Relaxed surfaces of Ta27WN40Si8Zn (P3m1)

Miller indices refer to the conventional cell with roughly a = 5.9 Å, c = 28.2 Å. A slab's termination, or an adsorbate's site, needn't be the most stable one. Unless it was free, the lattice is the bulk crystal's, which may come from another functional.

A (01-11) slab (120 N, 24 Si, 81 Ta, 3 W and 3 Zn atoms), relaxed in r2SCAN with the first 148 atoms held:
231
Lattice="5.8744 0 0 -2.9372 28.6815 0 0 0 32.7794" pbc="T T F"
Si -1.419 18.317 11.846
Si 1.419 18.317 11.846
Ta -1.469 27.201 11.996
Ta 1.469 27.201 11.996
N 0 2.929 12.063
N 2.937 2.93 12.063
W 0 10.307 12.457
Ta 2.937 10.317 12.459
Ta -1.468 24.358 12.509
Ta 1.468 24.358 12.509
N 0 0.094 12.574
N 2.937 0.094 12.574
Si 1.42 13.357 12.74
Si 4.455 13.357 12.74
N 2.937 17.84 12.822
N 0 17.892 12.812
Ta 0 7.492 12.964
Ta 2.937 7.487 12.96
Ta -1.466 21.526 13.021
Ta 1.466 21.526 13.021
N 1.47 11.715 13.065
N 4.404 11.715 13.065
N 0 25.939 13.086
N 2.937 25.939 13.086
Zn 2.937 15.994 13.155
Ta 0 4.648 13.477
Ta 2.937 4.648 13.477
N 1.467 9.054 13.543
N 4.408 9.054 13.543
N 0 14.083 13.497
N 2.937 14.124 13.492
N 0 23.114 13.595
N 2.937 23.112 13.596
Ta 0 1.809 13.988
Ta 2.937 1.809 13.988
N 1.467 6.219 14.054
N 4.408 6.219 14.054
N 0 20.415 14.081
N 2.937 20.407 14.061
Si 0 18.759 14.379
Si 2.937 18.783 14.433
Ta 0 27.652 14.5
Ta 2.937 27.652 14.5
N 1.469 3.38 14.567
N 4.406 3.38 14.567
Ta 1.472 10.767 14.956
Ta 4.402 10.767 14.956
Ta 0 24.809 15.012
Ta 2.937 24.808 15.012
N 1.469 0.545 15.078
N 4.406 0.545 15.078
Si 0 13.83 15.268
Si 2.937 13.824 15.326
N -1.469 18.344 15.316
N 1.469 18.344 15.316
Ta 1.465 7.939 15.47
Ta 4.41 7.939 15.47
Ta 0 21.976 15.52
Ta 2.937 21.966 15.525
N 0 12.174 15.566
N 2.937 12.166 15.566
N -1.469 26.39 15.589
N 1.469 26.39 15.589
Ta 1.469 5.099 15.98
Ta 4.405 5.099 15.98
N 0 9.491 16.05
N 2.937 9.506 16.049
N -1.47 14.535 16.003
N 1.47 14.535 16.003
N -1.47 23.563 16.098
N 1.47 23.563 16.098
Ta 1.469 2.26 16.492
Ta 4.406 2.26 16.492
N 0 6.668 16.559
N 2.937 6.671 16.561
N -1.451 20.864 16.595
N 1.451 20.864 16.595
Si -1.518 19.219 16.852
Si 1.518 19.219 16.852
Ta -1.469 28.103 17.003
Ta 1.469 28.103 17.003
N 0 3.832 17.07
N 2.937 3.832 17.07
Ta 0 11.219 17.466
W 2.937 11.209 17.463
Ta -1.469 25.26 17.516
Ta 1.469 25.26 17.516
N 0 0.996 17.581
N 2.937 0.996 17.581
Si 1.518 14.26 17.746
Si 4.357 14.26 17.746
N 0 18.743 17.829
N 2.937 18.795 17.819
Ta 0 8.389 17.967
Ta 2.937 8.395 17.971
Ta -1.471 22.428 18.028
Ta 1.471 22.428 18.028
N 1.467 12.618 18.072
N 4.407 12.618 18.072
N 0 26.841 18.092
N 2.937 26.841 18.092
Zn 0 16.896 18.162
Ta 0 5.55 18.484
Ta 2.937 5.55 18.483
N 1.47 9.956 18.55
N 4.404 9.956 18.55
N 0 15.027 18.498
N 2.937 14.986 18.504
N 0 24.015 18.603
N 2.937 24.017 18.601
Ta 0 2.711 18.995
Ta 2.937 2.711 18.995
N 1.471 7.121 19.06
N 4.404 7.121 19.06
N 0 21.31 19.068
N 2.937 21.318 19.088
Si 0 19.686 19.44
Si 2.937 19.662 19.386
Ta 0 28.554 19.507
Ta 2.937 28.554 19.507
N 1.469 4.283 19.573
N 4.406 4.283 19.573
Ta 1.465 11.669 19.963
Ta 4.41 11.669 19.963
Ta 0 25.71 20.019
Ta 2.937 25.712 20.019
N 1.469 1.447 20.084
N 4.406 1.447 20.084
Si 0 14.726 20.333
Si 2.937 14.732 20.275
N -1.468 19.246 20.323
N 1.468 19.246 20.323
Ta 1.472 8.841 20.477
Ta 4.402 8.841 20.477
Ta 0 22.868 20.531
Ta 2.937 22.878 20.526
N 0 13.068 20.573
N 2.937 13.076 20.573
N -1.468 27.292 20.595
N 1.468 27.292 20.595
Ta 1.468 6.001 20.986
Ta 4.406 6.001 20.986
N -1.467 15.437 21.01
N 1.467 15.437 21.01
N 0 10.408 21.056
N 2.937 10.393 21.057
N -1.468 24.466 21.104
N 1.468 24.466 21.104
Ta 0 9.277 7.479
W 2.937 9.274 7.57
Si 1.523 12.479 7.686
Si 4.351 12.479 7.686
N 1.486 10.692 7.819
N 4.389 10.692 7.819
Ta 0 6.503 7.938
Ta 2.937 6.542 8.008
Ta 2.937 3.695 8.45
Ta 0 3.718 8.504
N 0 13.026 8.494
N 1.448 8.062 8.574
N 4.427 8.062 8.574
N 2.937 13.077 8.589
Ta 0 0.895 8.96
Ta 2.937 0.899 9.012
N 1.468 5.281 9.075
N 4.407 5.281 9.075
Ta 0 26.766 9.463
Ta 2.937 26.778 9.517
N 1.47 2.462 9.588
N 4.405 2.462 9.588
Ta 1.459 9.844 9.93
Ta 4.416 9.844 9.93
Ta 0 23.971 10.019
Ta 2.937 23.967 9.986
N -1.469 28.329 10.1
N 1.469 28.329 10.1
Si 0 12.932 10.229
Si 2.937 12.914 10.293
Ta 1.47 7.008 10.468
Ta 4.405 7.008 10.468
Ta 0 21.197 10.536
N 0 11.223 10.555
N 2.937 11.213 10.555
Ta 2.937 21.202 10.558
N -1.47 25.504 10.611
N 1.47 25.504 10.611
Ta 1.469 4.18 10.971
Ta 4.406 4.18 10.971
N 0 8.59 11.034
N 2.937 8.57 11.035
N 1.462 13.581 11.019
N 4.413 13.581 11.019
N -1.463 22.712 11.091
N 1.463 22.712 11.091
N -1.486 19.986 11.388
N 1.486 19.986 11.388
Ta 1.468 1.353 11.483
Ta 4.406 1.353 11.483
N 0 5.754 11.557
N 2.937 5.75 11.556
N 0 7.511 21.307
N 2.937 7.509 21.312
Ta 1.469 3.161 21.559
Ta 4.405 3.161 21.559
Zn 2.937 16.678 21.654
N -1.477 21.877 21.716
N 1.477 21.877 21.716
N 0 4.684 21.862
N 2.937 4.684 21.863
Si -1.465 20.084 21.932
Si 1.465 20.084 21.932
Ta 1.469 0.299 22.079
Ta 4.406 0.299 22.079
N 0 1.832 22.403
N 2.937 1.831 22.402
Ta -1.468 26.112 22.569
Ta 1.468 26.112 22.569
N 0 19.747 22.737
N 2.937 19.675 22.724
N 0 27.646 22.907
N 2.937 27.645 22.908
Ta -1.469 23.199 23.379
Ta 1.469 23.199 23.379
N 0 24.795 23.437
N 2.937 24.789 23.438
N 0 22.179 24.208
N 2.937 22.162 24.193
Si 0 20.335 24.491
Si 2.937 20.326 24.504
N -1.467 19.946 25.141
N 1.467 19.946 25.141
